Relaxed surfaces of Zr2Ag3 (P4/nmm)

Miller indices refer to the conventional cell with roughly a = 3.5 Å, c = 15.7 Å. A slab's termination, or an adsorbate's site, needn't be the most stable one. Unless it was free, the lattice is the bulk crystal's, which may come from another functional.

A (110) slab with Ag20 beyond the crystal's formula (38 Ag and 12 Zr atoms), relaxed in r2SCAN+rVV10:
50
Lattice="4.9545 0 0 0 15.5482 0 0 0 24.909" pbc="T T F"
Ag 0 3.992 7.498
Ag 0 7.032 7.473
Ag 2.477 8.515 7.474
Ag 2.477 11.556 7.497
Ag 2.477 2.471 7.607
Ag 0 13.077 7.607
Ag 2.477 5.514 7.701
Ag 0 10.034 7.701
Ag 0 0.82 7.833
Ag 2.477 14.729 7.832
Zr 0 5.528 9.858
Zr 2.477 10.021 9.858
Zr 2.477 0.955 10.042
Ag 0 2.551 10.028
Ag 2.477 3.978 10.046
Ag 2.477 7.074 10.031
Ag 0 8.474 10.031
Ag 0 11.571 10.046
Ag 2.477 12.997 10.028
Zr 0 14.594 10.043
Zr 0 0.932 12.455
Ag 2.477 2.534 12.455
Ag 0 4.012 12.455
Zr 2.477 5.514 12.455
Ag 0 7.03 12.455
Ag 2.477 8.518 12.455
Zr 0 10.034 12.455
Ag 2.477 11.536 12.455
Ag 0 13.014 12.455
Zr 2.477 14.617 12.455
Zr 2.477 0.955 14.867
Ag 0 2.551 14.881
Ag 2.477 3.978 14.863
Ag 2.477 7.074 14.878
Ag 0 8.474 14.878
Ag 0 11.571 14.863
Ag 2.477 12.997 14.881
Zr 0 14.594 14.866
Zr 0 5.528 15.051
Zr 2.477 10.021 15.051
Ag 0 0.82 17.076
Ag 2.477 14.729 17.077
Ag 2.477 5.514 17.208
Ag 0 10.034 17.208
Ag 2.477 2.471 17.302
Ag 0 13.077 17.302
Ag 0 3.992 17.411
Ag 0 7.032 17.436
Ag 2.477 8.515 17.435
Ag 2.477 11.556 17.412

A (110) slab with Ag15 beyond the crystal's formula (36 Ag and 14 Zr atoms), relaxed in r2SCAN+rVV10:
50
Lattice="4.9545 0 0 0 15.5482 0 0 0 24.909" pbc="T T F"
Ag 0 4.026 7.462
Ag 0 7.032 7.474
Ag 2.477 8.52 7.5
Ag 2.477 11.568 7.55
Ag 0 13.099 7.527
Ag 2.477 2.545 7.614
Zr 0 0.837 7.721
Ag 2.477 5.539 7.717
Ag 0 10.038 7.693
Ag 2.477 14.582 7.764
Zr 0 5.499 9.864
Zr 2.477 10.008 9.907
Zr 2.477 0.92 9.981
Ag 0 2.544 9.963
Ag 0 8.459 10.004
Ag 0 11.563 10.018
Zr 0 14.597 9.977
Ag 2.477 3.975 10.079
Ag 2.477 7.057 10.055
Ag 2.477 12.98 10.077
Zr 0 0.928 12.441
Ag 0 4.003 12.415
Ag 0 7.034 12.428
Zr 0 10.038 12.426
Ag 0 13.042 12.446
Ag 2.477 2.506 12.463
Zr 2.477 5.51 12.483
Ag 2.477 8.514 12.481
Ag 2.477 11.545 12.494
Zr 2.477 14.62 12.468
Ag 0 2.568 14.832
Ag 0 11.573 14.83
Zr 2.477 0.951 14.931
Ag 2.477 3.985 14.891
Ag 2.477 7.089 14.905
Ag 0 8.491 14.854
Ag 2.477 13.005 14.946
Zr 0 14.628 14.927
Zr 0 5.54 15.003
Zr 2.477 10.049 15.045
Ag 0 0.966 17.145
Ag 2.477 5.51 17.215
Ag 0 10.01 17.192
Zr 2.477 14.711 17.188
Ag 0 13.003 17.295
Ag 2.477 2.449 17.382
Ag 0 3.98 17.36
Ag 0 7.028 17.409
Ag 2.477 8.516 17.435
Ag 2.477 11.522 17.448

A (110) slab with Ag10 beyond the crystal's formula (34 Ag and 16 Zr atoms, net moment 4.4 μB), relaxed in r2SCAN+rVV10:
50
Lattice="4.9545 0 0 0 15.5482 0 0 0 24.909" pbc="T T F"
Ag 0 4.062 7.441
Ag 2.477 11.484 7.442
Ag 0 7.043 7.476
Ag 2.477 8.504 7.478
Zr 0 0.922 7.634
Ag 2.477 2.554 7.593
Ag 0 12.994 7.593
Zr 2.477 14.623 7.634
Ag 2.477 5.535 7.7
Ag 0 10.013 7.699
Zr 0 5.507 9.857
Zr 2.477 10.041 9.861
Zr 2.477 0.947 9.991
Ag 0 2.558 9.985
Ag 2.477 7.078 10.032
Ag 0 8.469 10.03
Ag 2.477 12.991 9.985
Zr 0 14.603 9.992
Ag 2.477 3.993 10.063
Ag 0 11.557 10.061
Zr 0 0.944 12.455
Ag 2.477 2.519 12.455
Ag 0 4.005 12.455
Zr 2.477 5.524 12.455
Ag 0 7.023 12.455
Ag 2.477 8.526 12.455
Zr 0 10.027 12.455
Ag 2.477 11.546 12.455
Ag 0 13.031 12.455
Zr 2.477 14.606 12.455
Ag 2.477 3.993 14.846
Ag 0 11.557 14.848
Zr 2.477 0.947 14.918
Ag 0 2.558 14.924
Ag 2.477 7.078 14.877
Ag 0 8.469 14.879
Ag 2.477 12.991 14.924
Zr 0 14.603 14.917
Zr 2.477 10.041 15.048
Zr 0 5.507 15.052
Ag 2.477 5.535 17.21
Ag 0 10.013 17.21
Zr 0 0.922 17.275
Ag 2.477 2.554 17.316
Ag 0 12.994 17.316
Zr 2.477 14.623 17.275
Ag 0 7.043 17.433
Ag 2.477 8.504 17.431
Ag 0 4.062 17.468
Ag 2.477 11.484 17.467

A (110) slab with Ag5 beyond the crystal's formula (32 Ag and 18 Zr atoms), relaxed in r2SCAN+rVV10:
50
Lattice="4.9545 0 0 0 15.5482 0 0 0 24.909" pbc="T T F"
Ag 0 6.968 7.315
Ag 0 4.037 7.393
Zr 0 10.048 7.519
Ag 2.477 11.588 7.532
Ag 0 13.075 7.455
Zr 0 0.912 7.615
Ag 2.477 2.569 7.631
Ag 2.477 8.416 7.594
Zr 2.477 14.609 7.632
Ag 2.477 5.51 7.744
Zr 0 5.513 9.79
Ag 0 8.44 9.842
Ag 0 2.551 9.941
Ag 0 11.599 9.913
Zr 2.477 0.949 10.006
Zr 2.477 10.037 9.958
Zr 0 14.599 9.972
Ag 2.477 4.017 10.146
Ag 2.477 13.006 10.069
Ag 2.477 7.059 10.165
Ag 0 7.033 12.306
Zr 0 10.017 12.332
Zr 0 0.942 12.429
Ag 0 4.01 12.351
Ag 0 13.02 12.401
Ag 2.477 2.528 12.508
Zr 2.477 14.606 12.48
Zr 2.477 5.531 12.577
Ag 2.477 8.515 12.603
Ag 2.477 11.538 12.558
Ag 0 8.489 14.744
Ag 0 2.542 14.84
Ag 0 11.531 14.763
Zr 2.477 0.949 14.937
Zr 0 14.6 14.903
Ag 2.477 3.95 14.996
Zr 0 5.511 14.951
Ag 2.477 12.997 14.968
Ag 2.477 7.108 15.067
Zr 2.477 10.036 15.119
Ag 0 10.038 17.165
Zr 0 0.939 17.277
Ag 0 7.132 17.315
Ag 0 12.979 17.278
Zr 2.477 14.636 17.294
Ag 0 3.961 17.376
Zr 2.477 5.5 17.39
Ag 2.477 2.474 17.454
Ag 2.477 11.511 17.516
Ag 2.477 8.58 17.594

A (110) slab (30 Ag and 20 Zr atoms, net moment 3.5 μB), relaxed in r2SCAN+rVV10:
50
Lattice="4.9545 0 0 0 15.5482 0 0 0 24.909" pbc="T T F"
Ag 0 7.069 7.424
Ag 2.477 8.478 7.437
Ag 2.477 2.493 7.515
Ag 0 3.954 7.468
Ag 2.477 11.593 7.478
Ag 0 13.054 7.516
Zr 0 0.923 7.605
Zr 2.477 5.515 7.581
Zr 0 10.03 7.572
Zr 2.477 14.629 7.609
Zr 0 5.508 9.883
Zr 2.477 10.041 9.889
Zr 2.477 0.947 9.981
Ag 0 2.53 10.006
Ag 2.477 3.961 10.026
Ag 2.477 7.085 10.013
Ag 0 8.464 10.007
Ag 0 11.587 10.021
Ag 2.477 13.019 10.009
Zr 0 14.602 9.982
Zr 0 0.94 12.455
Ag 2.477 2.521 12.455
Ag 0 3.996 12.455
Zr 2.477 5.525 12.455
Ag 0 7.04 12.455
Ag 2.477 8.508 12.455
Zr 0 10.022 12.455
Ag 2.477 11.554 12.455
Ag 0 13.026 12.455
Zr 2.477 14.609 12.455
Zr 2.477 0.947 14.928
Ag 0 2.53 14.903
Ag 2.477 3.961 14.883
Ag 2.477 7.085 14.896
Ag 0 8.464 14.902
Ag 0 11.587 14.888
Ag 2.477 13.019 14.9
Zr 0 14.602 14.927
Zr 0 5.508 15.026
Zr 2.477 10.041 15.02
Zr 0 0.923 17.304
Zr 2.477 5.515 17.328
Zr 0 10.03 17.337
Zr 2.477 14.629 17.3
Ag 2.477 2.493 17.394
Ag 0 3.954 17.441
Ag 2.477 11.593 17.431
Ag 0 13.054 17.393
Ag 0 7.069 17.485
Ag 2.477 8.478 17.472
